Relaxed structures from a DFT study of perovskite SrTiO3 with 4 Ca for Sr in 8 formula units; one quasi-random cell, (001) film clamped to the lattice of SrVO3

They can include metastable forms, forms that only their symmetry keeps from distorting, and reference structures, such as a clean host or a free molecule. Many lattices were held, and may come from another functional. Learned potentials proposed many of the starting structures, and made any amorphous part.

A crystal, started in the perovskite structure (4 Ca, 24 O, 4 Sr and 8 Ti atoms), loosely relaxed in PBEsol while clamped as a (001) film:
40
Lattice="7.6211 0 0 0 7.6211 0 -0.0071 0.0014 7.7812" pbc="T T T"
Ca 3.78 3.809 0.012
O 0.045 2.207 1.698
O 0.045 5.409 1.688
O 6.009 7.618 1.7
Ti 1.889 1.948 1.932
O 2.351 3.809 1.873
Ti 1.886 5.677 1.932
Ti 5.665 1.889 1.985
Ti 5.669 5.733 1.985
O 1.7 7.618 1.998
O 3.849 1.584 2.124
O 5.451 3.808 2.12
O 3.85 6.028 2.139
O 5.966 5.853 3.849
Sr 0.02 0.002 3.892
Ca 3.571 0.006 3.87
O 5.954 1.759 3.85
O 1.798 2.022 3.856
Ca 3.705 3.832 3.88
Sr 7.524 3.809 3.884
O 1.787 5.592 3.855
O 3.848 1.59 5.574
O 5.464 3.808 5.558
O 3.849 6.021 5.556
O 1.711 7.618 5.73
Ti 5.652 1.901 5.815
Ti 5.654 5.723 5.816
Ti 1.9 1.948 5.86
O 2.355 3.809 5.855
Ti 1.898 5.677 5.862
O 0.046 2.206 6.01
O 0.047 5.41 6.017
O 6.01 7.618 6.002
O 5.509 2.144 7.733
O 5.5 5.475 7.732
O 2.174 5.768 7.75
Sr 0.109 0.004 7.763
Sr 3.891 0.001 7.777
O 2.164 1.852 7.75
Ca 7.319 3.808 7.765

A crystal, started in the perovskite structure (CaSrTi2O6), loosely relaxed in PBEsol while clamped as a (001) film:
{"group": "P4_2mc", "cell": {"a": 7.621, "c": 7.946}, "sites": [["Ca", "2b", 0.5, 0.5, 0.0162], ["Ca", "2c", 0, 0.5, 0.0595], ["O", "4d", 0, 0.2468, 0.7069], ["O", "4d", 0, 0.2538, 0.268], ["O", "4e", 0.2566, 0.5, 0.696], ["O", "4e", 0.257, 0.5, 0.2716], ["O", "8f", 0.217, 0.2887, 0.9875], ["Sr", "2a", 0, 0, 0.0025], ["Sr", "2c", 0, 0.5, 0.4997], ["Ti", "8f", 0.2458, 0.2584, 0.7627]]}

A crystal, started in the perovskite structure (CaSrTi2O6), relaxed in PBEsol while clamped as a (001) film:
{"group": "Pm", "cell": {"a": 7.621, "b": 7.621, "c": 7.815, "beta": 90.04}, "sites": [["Ca", "1a", 0.0095, 0, 0.4831], ["Ca", "1a", 0.51, 0, 0.4886], ["Ca", "1a", 0.5175, 0, 0.9749], ["Ca", "1b", 0.494, 0.5, 0.9906], ["O", "1a", 0.2101, 0, 0.72], ["O", "1a", 0.2432, 0, 0.2944], ["O", "1a", 0.747, 0, 0.2135], ["O", "1a", 0.7683, 0, 0.7963], ["O", "1b", 0.2679, 0.5, 0.2174], ["O", "1b", 0.2815, 0.5, 0.7841], ["O", "1b", 0.7224, 0.5, 0.722], ["O", "1b", 0.7441, 0.5, 0.284], ["O", "2c", 0.0008, 0.2523, 0.2296], ["O", "2c", 0.2237, 0.2816, 0.5053], ["O", "2c", 0.285, 0.2124, 0.0057], ["O", "2c", 0.4986, 0.2122, 0.7237], ["O", "2c", 0.501, 0.2392, 0.2943], ["O", "2c", 0.712, 0.2831, 0.005], ["O", "2c", 0.7808, 0.2097, 0.5058], ["O", "2c", 0.9984, 0.2745, 0.782], ["Sr", "1a", 0.0143, 0, 0.9965], ["Sr", "1b", 0.4876, 0.5, 0.4967], ["Sr", "1b", 0.9854, 0.5, 0.4975], ["Sr", "1b", 0.9961, 0.5, 0.0042], ["Ti", "2c", 0.2489, 0.2485, 0.738], ["Ti", "2c", 0.2568, 0.2461, 0.2405], ["Ti", "2c", 0.7454, 0.2495, 0.2388], ["Ti", "2c", 0.7513, 0.2456, 0.7396]]}

A crystal, started in the perovskite structure (CaSrTi2O6), relaxed in r2SCAN+rVV10 while clamped as a (001) film:
{"group": "Pm", "cell": {"a": 7.637, "b": 7.637, "c": 7.81, "beta": 90.01}, "sites": [["Ca", "1a", 0.0064, 0, 0.4858], ["Ca", "1a", 0.5045, 0, 0.4924], ["Ca", "1a", 0.5175, 0, 0.9799], ["Ca", "1b", 0.496, 0.5, 0.991], ["O", "1a", 0.2137, 0, 0.7184], ["O", "1a", 0.2372, 0, 0.2916], ["O", "1a", 0.7548, 0, 0.2154], ["O", "1a", 0.768, 0, 0.7931], ["O", "1b", 0.2723, 0.5, 0.2179], ["O", "1b", 0.2804, 0.5, 0.7836], ["O", "1b", 0.7235, 0.5, 0.7245], ["O", "1b", 0.7393, 0.5, 0.2815], ["O", "2c", 0.0009, 0.2578, 0.2305], ["O", "2c", 0.226, 0.2808, 0.5046], ["O", "2c", 0.2833, 0.2133, 0.0049], ["O", "2c", 0.4989, 0.2142, 0.7247], ["O", "2c", 0.5009, 0.2333, 0.2905], ["O", "2c", 0.7134, 0.2803, 0.0046], ["O", "2c", 0.7787, 0.2123, 0.5052], ["O", "2c", 0.9989, 0.2726, 0.7794], ["Sr", "1a", 0.0138, 0, 0.9974], ["Sr", "1b", 0.4884, 0.5, 0.4966], ["Sr", "1b", 0.986, 0.5, 0.4963], ["Sr", "1b", 0.9969, 0.5, 0.0027], ["Ti", "2c", 0.2492, 0.2485, 0.7391], ["Ti", "2c", 0.256, 0.2464, 0.2413], ["Ti", "2c", 0.7458, 0.249, 0.2403], ["Ti", "2c", 0.7506, 0.2458, 0.7408]]}

A crystal, started in the perovskite structure (CaSrTi2O6), relaxed in LDA while clamped as a (001) film:
{"group": "Pm", "cell": {"a": 7.552, "b": 7.552, "c": 7.707, "beta": 90.06}, "sites": [["Ca", "1a", 0.0113, 0, 0.4843], ["Ca", "1a", 0.5141, 0, 0.4862], ["Ca", "1a", 0.5181, 0, 0.9747], ["Ca", "1b", 0.4926, 0.5, 0.9968], ["O", "1a", 0.2072, 0, 0.7202], ["O", "1a", 0.2488, 0, 0.2965], ["O", "1a", 0.7387, 0, 0.2096], ["O", "1a", 0.7703, 0, 0.7961], ["O", "1b", 0.2623, 0.5, 0.2161], ["O", "1b", 0.2849, 0.5, 0.7844], ["O", "1b", 0.7212, 0.5, 0.7196], ["O", "1b", 0.7485, 0.5, 0.2827], ["O", "2c", 0.0006, 0.2461, 0.2278], ["O", "2c", 0.2224, 0.2821, 0.504], ["O", "2c", 0.2864, 0.2118, 0.004], ["O", "2c", 0.4989, 0.209, 0.7204], ["O", "2c", 0.5008, 0.2448, 0.2942], ["O", "2c", 0.7112, 0.2843, 0.0026], ["O", "2c", 0.7814, 0.2079, 0.5032], ["O", "2c", 0.9985, 0.2769, 0.7814], ["Sr", "1a", 0.015, 0, 0.9967], ["Sr", "1b", 0.4864, 0.5, 0.4987], ["Sr", "1b", 0.9852, 0.5, 0.5013], ["Sr", "1b", 0.9938, 0.5, 0.0067], ["Ti", "2c", 0.2498, 0.248, 0.7407], ["Ti", "2c", 0.2563, 0.2462, 0.2432], ["Ti", "2c", 0.7459, 0.2489, 0.2411], ["Ti", "2c", 0.7507, 0.2461, 0.7418]]}
